Relaxed structures: C2/c Pd5B2(100) on P42/m La2Pd2O5(110)

2 cells of Pd5B2(100) on 1 of La2Pd2O5(110), with [001] along [001]; the film is strained by +2.5% and −4.9% in the plane and +2.3% along its normal. The learned potential PET-MAD placed the film on the substrate, for up to three pairs of terminations. DFT then relaxed up to 6 Å on each side of the interface, with the rest of the substrate held and the rest of the film rigid, and the same atoms of each slab alone.

The strained slab of C2/c Pd5B2(100) alone (16 B and 40 Pd atoms), relaxed in r2SCAN+rVV10:
56
Lattice="5.6108 0 0 0 9.4439 0 0 0 25.6" pbc="T T F"
Pd 3.929 2.759 7.005
Pd 1.123 3.816 7.004
Pd 3.929 7.483 7.005
Pd 1.123 8.54 7.005
B 2.012 2.045 7.444
B 4.817 4.531 7.442
B 2.012 6.768 7.443
B 4.817 9.255 7.443
Pd 3.07 0.497 8.306
Pd 0.265 1.358 8.307
Pd 3.07 5.219 8.304
Pd 0.265 6.079 8.305
Pd 2.259 2.869 9.492
Pd 5.064 3.708 9.49
Pd 2.259 7.59 9.492
Pd 5.065 8.43 9.49
B 0.628 2.372 10.776
B 3.435 4.203 10.779
B 0.628 7.093 10.777
B 3.435 8.924 10.778
Pd 1.485 0.478 10.895
Pd 4.289 1.377 10.893
Pd 1.484 5.199 10.895
Pd 4.288 6.099 10.893
Pd 2.32 2.938 12.207
Pd 5.13 3.638 12.204
Pd 2.32 7.66 12.207
Pd 5.13 8.36 12.204
Pd 3.125 0.503 13.479
Pd 0.308 1.363 13.475
Pd 3.125 5.225 13.479
Pd 0.308 6.085 13.475
B 3.992 2.397 13.676
B 1.193 4.199 13.673
B 3.992 7.119 13.676
B 1.193 8.921 13.673
Pd 2.376 2.966 14.93
Pd 5.185 3.625 14.929
Pd 2.376 7.687 14.93
Pd 5.185 8.347 14.929
Pd 1.495 0.621 15.935
Pd 4.301 1.247 15.937
Pd 1.495 5.343 15.935
Pd 4.301 5.969 15.937
B 5.537 0.104 17.331
B 2.735 1.758 17.334
B 5.537 4.826 17.331
B 2.735 6.48 17.334
Pd 0.751 2.905 17.398
Pd 3.556 3.682 17.398
Pd 0.751 7.627 17.398
Pd 3.556 8.404 17.398
Pd 1.608 0.575 18.631
Pd 4.417 1.289 18.633
Pd 1.608 5.297 18.631
Pd 4.417 6.011 18.633

The interface (16 B, 20 La, 50 O and 60 Pd atoms), relaxed in r2SCAN+rVV10:
146
Lattice="5.6108 0 0 0 9.4439 0 0 0 50.4" pbc="T T F"
O 1.453 3.623 7.284
O 4.158 3.625 7.285
La 5.61 8.304 7.439
Pd 2.804 5.053 7.678
O 1.409 6.567 8.063
O 4.201 6.567 8.059
La 2.806 1.966 8.313
Pd 0 3.375 8.616
O 1.38 9.398 8.812
O 4.235 9.397 8.821
Pd 5.609 6.077 9.463
La 2.805 7.661 9.774
O 1.378 2.851 10.066
O 4.235 2.854 10.066
Pd 2.804 4.278 10.445
La 0.001 0.751 10.735
O 1.435 5.715 10.884
O 4.174 5.717 10.883
O 1.434 8.496 11.854
O 4.178 8.498 11.855
La -0.001 3.983 12.002
Pd 2.805 0.453 12.381
O 1.36 1.863 12.765
O 4.251 1.863 12.765
La 2.805 6.471 12.991
Pd 0 8.094 13.278
O 1.403 4.722 13.731
O 4.208 4.722 13.731
Pd 0 1.349 14.184
La 2.805 2.973 14.471
O 1.36 7.581 14.697
O 4.251 7.581 14.697
Pd 2.805 8.991 15.081
La 0 5.462 15.48
O 1.445 0.966 15.594
O 4.165 0.966 15.594
O 1.445 3.756 16.59
O 4.165 3.756 16.59
La 0 8.704 16.704
Pd 2.805 5.175 17.103
O 1.36 6.585 17.487
O 4.251 6.585 17.487
La 2.805 1.748 17.713
Pd 0 3.372 18
O 1.403 0 18.453
O 4.208 0 18.453
Pd 0 6.072 18.906
La 2.805 7.695 19.193
O 1.36 2.859 19.419
O 4.251 2.859 19.419
Pd 2.805 4.269 19.802
La 0 0.74 20.201
O 1.445 5.688 20.316
O 4.165 5.688 20.316
O 1.445 8.478 21.312
O 4.165 8.478 21.312
La 0 3.982 21.426
Pd 2.805 0.453 21.825
O 1.36 1.863 22.209
O 4.251 1.863 22.209
La 2.805 6.471 22.435
Pd 0 8.094 22.722
O 1.403 4.722 23.175
O 4.208 4.722 23.175
Pd 0 1.349 23.628
La 2.805 2.973 23.915
O 1.36 7.581 24.141
O 4.251 7.581 24.141
Pd 2.805 8.991 24.524
La 0.002 5.443 24.933
O 1.447 0.965 25.037
O 4.166 0.962 25.042
O 1.438 3.729 26.077
O 4.175 3.728 26.067
La 0.01 8.708 26.137
Pd 2.81 5.157 26.515
O 1.381 6.592 26.843
O 4.259 6.577 26.829
La 2.82 1.797 27.17
Pd 5.603 3.384 27.528
O 1.42 0.026 27.941
O 4.243 0.024 27.962
Pd 0.016 6.101 28.278
La 2.829 7.607 28.517
O 4.191 2.847 28.921
O 1.375 2.877 28.938
Pd 2.792 4.368 29.298
La 0.047 0.912 29.538
O 4.146 5.813 29.591
O 1.442 5.889 29.662
Pd 1.161 7.497 31.245
Pd 3.876 2.6 31.298
Pd 1.137 3.26 31.342
Pd 4.055 6.909 31.382
B 5.151 8.348 32.404
Pd 3.158 9.426 32.378
B 2.294 1.865 32.514
Pd 0.355 0.788 32.625
B 5.123 3.641 32.657
B 2.367 6.61 32.733
Pd 3.179 4.726 32.91
Pd 0.376 5.498 32.947
Pd 4.003 2.352 33.99
Pd 1.198 3.038 34.016
Pd 4.017 7.283 34.013
Pd 1.2 7.91 33.977
Pd 4.859 0.006 35.345
Pd 2.042 0.824 35.297
Pd 4.825 4.684 35.33
Pd 2.031 5.597 35.307
B 0.085 1.87 35.535
B 2.876 3.683 35.472
B 0.07 6.605 35.456
B 2.899 8.428 35.56
Pd 4.058 2.441 36.747
Pd 1.263 3.108 36.748
Pd 4.058 7.163 36.747
Pd 1.263 7.83 36.748
Pd 3.159 0.082 37.771
Pd 0.36 0.749 37.773
Pd 3.159 4.804 37.771
Pd 0.36 5.471 37.773
B 4.366 1.311 39.019
B 1.558 4.236 39.02
B 4.366 6.033 39.019
B 1.558 8.958 39.02
Pd 5.241 3.189 39.246
Pd 5.241 7.911 39.246
Pd 2.437 2.362 39.253
Pd 2.437 7.084 39.253
Pd 3.266 0.076 40.493
Pd 0.459 0.751 40.493
Pd 3.266 4.798 40.493
Pd 0.459 5.473 40.493
Pd 4.095 2.367 41.849
Pd 1.286 3.18 41.847
Pd 4.095 7.089 41.849
Pd 1.286 7.902 41.847
B 2.154 1.28 41.968
B 4.956 4.271 41.967
B 2.154 6.002 41.968
B 4.956 8.993 41.967
Pd 3.278 0.016 43.186
Pd 0.474 0.809 43.185
Pd 3.278 4.738 43.186
Pd 0.474 5.531 43.185

The strained slab of C2/c Pd5B2(100) alone (16 B and 40 Pd atoms), relaxed in r2SCAN+rVV10:
56
Lattice="5.6108 0 0 0 9.4439 0 0 0 25.6" pbc="T T F"
Pd 4.014 2.365 6.871
Pd 1.209 3.141 6.872
Pd 4.013 7.087 6.872
Pd 1.209 7.862 6.872
B 2.336 1.873 8.078
B 5.142 3.632 8.077
B 2.336 6.595 8.079
B 5.142 8.355 8.077
Pd 0.394 0.793 8.243
Pd 3.2 4.713 8.243
Pd 0.394 5.515 8.244
Pd 3.2 9.435 8.243
Pd 4.031 2.43 9.561
Pd 1.224 3.078 9.562
Pd 4.03 7.152 9.561
Pd 1.224 7.8 9.562
Pd 2.088 0.81 10.829
Pd 4.895 4.699 10.831
Pd 2.088 5.532 10.829
Pd 4.895 9.421 10.832
B 0.134 1.854 11.042
B 2.941 3.658 11.035
B 0.134 6.576 11.042
B 2.941 8.38 11.035
Pd 4.124 2.422 12.287
Pd 1.328 3.089 12.288
Pd 4.124 7.144 12.287
Pd 1.328 7.811 12.288
Pd 3.224 0.063 13.311
Pd 0.426 0.73 13.313
Pd 3.224 4.785 13.311
Pd 0.426 5.452 13.313
B 4.432 1.292 14.559
B 1.624 4.217 14.56
B 4.432 6.014 14.559
B 1.624 8.939 14.56
Pd 2.503 2.343 14.793
Pd 5.306 3.17 14.786
Pd 2.503 7.065 14.793
Pd 5.306 7.892 14.786
Pd 3.332 0.057 16.033
Pd 0.525 0.732 16.032
Pd 3.332 4.779 16.033
Pd 0.525 5.454 16.032
Pd 4.161 2.348 17.389
Pd 1.352 3.161 17.387
Pd 4.161 7.07 17.389
Pd 1.352 7.883 17.387
B 2.22 1.261 17.508
B 5.022 4.252 17.507
B 2.22 5.982 17.508
B 5.022 8.974 17.507
Pd 0.54 0.79 18.725
Pd 3.344 4.719 18.726
Pd 0.54 5.512 18.725
Pd 3.344 9.441 18.726

The interface (16 B, 20 La, 50 O and 60 Pd atoms), relaxed in r2SCAN+rVV10:
146
Lattice="5.6108 0 0 0 9.4439 0 0 0 50.4" pbc="T T F"
O 1.453 3.623 7.365
O 4.158 3.625 7.366
La 5.61 8.304 7.52
Pd 2.804 5.053 7.759
O 1.409 6.567 8.144
O 4.201 6.567 8.141
La 2.806 1.966 8.394
Pd 0 3.375 8.697
O 1.38 9.398 8.894
O 4.235 9.397 8.902
Pd 5.609 6.077 9.544
La 2.805 7.661 9.855
O 1.378 2.851 10.147
O 4.235 2.854 10.147
Pd 2.804 4.278 10.526
La 0.001 0.751 10.816
O 1.435 5.715 10.965
O 4.174 5.717 10.964
O 1.434 8.496 11.935
O 4.178 8.498 11.936
La -0.001 3.983 12.083
Pd 2.805 0.453 12.462
O 1.36 1.863 12.846
O 4.251 1.863 12.846
La 2.805 6.471 13.072
Pd 0 8.094 13.359
O 1.403 4.722 13.812
O 4.208 4.722 13.812
Pd 0 1.349 14.265
La 2.805 2.973 14.552
O 1.36 7.581 14.778
O 4.251 7.581 14.778
Pd 2.805 8.991 15.162
La 0 5.462 15.561
O 1.445 0.966 15.675
O 4.165 0.966 15.675
O 1.445 3.756 16.671
O 4.165 3.756 16.671
La 0 8.704 16.785
Pd 2.805 5.175 17.184
O 1.36 6.585 17.568
O 4.251 6.585 17.568
La 2.805 1.748 17.794
Pd 0 3.372 18.081
O 1.403 0 18.534
O 4.208 0 18.534
Pd 0 6.072 18.987
La 2.805 7.695 19.274
O 1.36 2.859 19.5
O 4.251 2.859 19.5
Pd 2.805 4.269 19.884
La 0 0.74 20.283
O 1.445 5.688 20.397
O 4.165 5.688 20.397
O 1.445 8.478 21.393
O 4.165 8.478 21.393
La 0 3.982 21.507
Pd 2.805 0.453 21.906
O 1.36 1.863 22.29
O 4.251 1.863 22.29
La 2.805 6.471 22.516
Pd 0 8.094 22.803
O 1.403 4.722 23.256
O 4.208 4.722 23.256
Pd 0 1.349 23.709
La 2.805 2.973 23.996
O 1.36 7.581 24.222
O 4.251 7.581 24.222
Pd 2.805 8.991 24.605
La 0.001 5.441 25.016
O 1.446 0.965 25.121
O 4.164 0.966 25.118
O 1.443 3.729 26.158
O 4.186 3.728 26.17
La 5.606 8.71 26.21
Pd 2.811 5.154 26.604
O 1.359 6.572 26.911
O 4.244 6.588 26.924
La 2.8 1.807 27.255
Pd 0.018 3.389 27.625
O 1.377 0.028 28.03
O 4.198 0.028 28.019
Pd 5.604 6.109 28.37
La 2.786 7.606 28.586
O 1.435 2.849 29.017
O 4.244 2.882 29.027
Pd 2.827 4.384 29.406
La 5.575 0.896 29.608
O 1.47 5.835 29.694
O 4.173 5.919 29.748
Pd 4.427 7.572 31.319
Pd 1.716 2.547 31.377
Pd 4.448 3.164 31.419
Pd 1.531 7.026 31.44
Pd 2.45 9.413 32.553
Pd 5.253 0.806 32.673
B 3.278 1.891 32.73
B 0.455 8.332 32.652
B 0.452 3.574 32.774
Pd 2.463 4.753 32.776
Pd 5.263 5.475 32.805
B 3.207 6.676 32.82
Pd 4.46 7.864 34.036
Pd 1.653 2.408 34.067
Pd 4.445 3.081 34.112
Pd 1.639 7.21 34.133
Pd 3.562 0.738 35.135
Pd 0.764 0.088 35.155
Pd 0.811 4.765 35.163
Pd 3.611 5.527 35.156
B 1.94 1.337 36.387
B 4.759 4.252 36.385
B 1.944 6.067 36.365
B 4.75 8.978 36.411
Pd 0.005 2.371 36.62
Pd 2.818 3.211 36.589
Pd 0.003 7.096 36.586
Pd 2.814 7.933 36.629
Pd 0.835 0.083 37.867
Pd 3.636 0.783 37.87
Pd 0.835 4.804 37.867
Pd 3.636 5.505 37.87
Pd 1.657 2.343 39.174
Pd 4.466 3.247 39.176
Pd 1.657 7.065 39.174
Pd 4.466 7.968 39.176
B 5.325 1.34 39.281
B 2.525 4.245 39.286
B 5.325 6.062 39.281
B 2.525 8.967 39.286
Pd 0.906 0.005 40.567
Pd 3.71 0.866 40.569
Pd 0.906 4.727 40.567
Pd 3.71 5.588 40.569
Pd 0.127 2.346 41.786
Pd 2.933 3.248 41.785
Pd 0.127 7.068 41.786
Pd 2.933 7.97 41.785
B 3.983 1.663 42.601
B 1.177 3.933 42.599
B 3.983 6.386 42.601
B 1.177 8.655 42.599
Pd 2.092 0.969 43.106
Pd 4.898 4.626 43.104
Pd 2.092 5.691 43.106
Pd 4.898 9.348 43.104

The strained slab of C2/c Pd5B2(100) alone (16 B and 40 Pd atoms), relaxed in r2SCAN+rVV10:
56
Lattice="5.6108 0 0 0 9.4439 0 0 0 25.6" pbc="T T F"
Pd 1.592 2.408 6.952
Pd 4.398 3.149 6.951
Pd 1.593 7.13 6.952
Pd 4.398 7.871 6.951
Pd 2.436 0.013 8.207
Pd 5.241 0.822 8.206
B 3.267 1.938 8.237
B 0.461 3.619 8.237
Pd 2.436 4.735 8.207
Pd 5.241 5.544 8.206
B 3.268 6.66 8.237
B 0.462 8.341 8.237
Pd 1.685 2.458 9.638
Pd 4.49 3.1 9.637
Pd 1.685 7.18 9.638
Pd 4.49 7.822 9.637
Pd 0.801 0.082 10.656
Pd 3.607 0.754 10.657
Pd 0.801 4.803 10.656
Pd 3.607 5.476 10.657
B 1.973 1.326 11.89
B 4.78 4.237 11.895
B 1.973 6.048 11.89
B 4.78 8.959 11.895
Pd 0.04 2.365 12.133
Pd 2.847 3.196 12.133
Pd 0.04 7.087 12.133
Pd 2.847 7.918 12.133
Pd 0.876 0.07 13.377
Pd 3.676 0.771 13.38
Pd 0.876 4.792 13.377
Pd 3.676 5.493 13.38
Pd 1.698 2.331 14.685
Pd 4.506 3.234 14.686
Pd 1.698 7.053 14.685
Pd 4.506 7.956 14.686
B 5.365 1.327 14.791
B 2.565 4.232 14.796
B 5.365 6.049 14.791
B 2.565 8.954 14.796
Pd 3.751 0.854 16.079
Pd 0.947 4.715 16.077
Pd 3.751 5.575 16.079
Pd 0.947 9.437 16.077
Pd 0.168 2.334 17.296
Pd 2.974 3.236 17.296
Pd 0.168 7.056 17.296
Pd 2.974 7.958 17.296
B 4.024 1.651 18.111
B 1.217 3.92 18.109
B 4.024 6.373 18.111
B 1.217 8.642 18.109
Pd 2.133 0.957 18.616
Pd 4.939 4.614 18.614
Pd 2.133 5.678 18.616
Pd 4.939 9.335 18.614
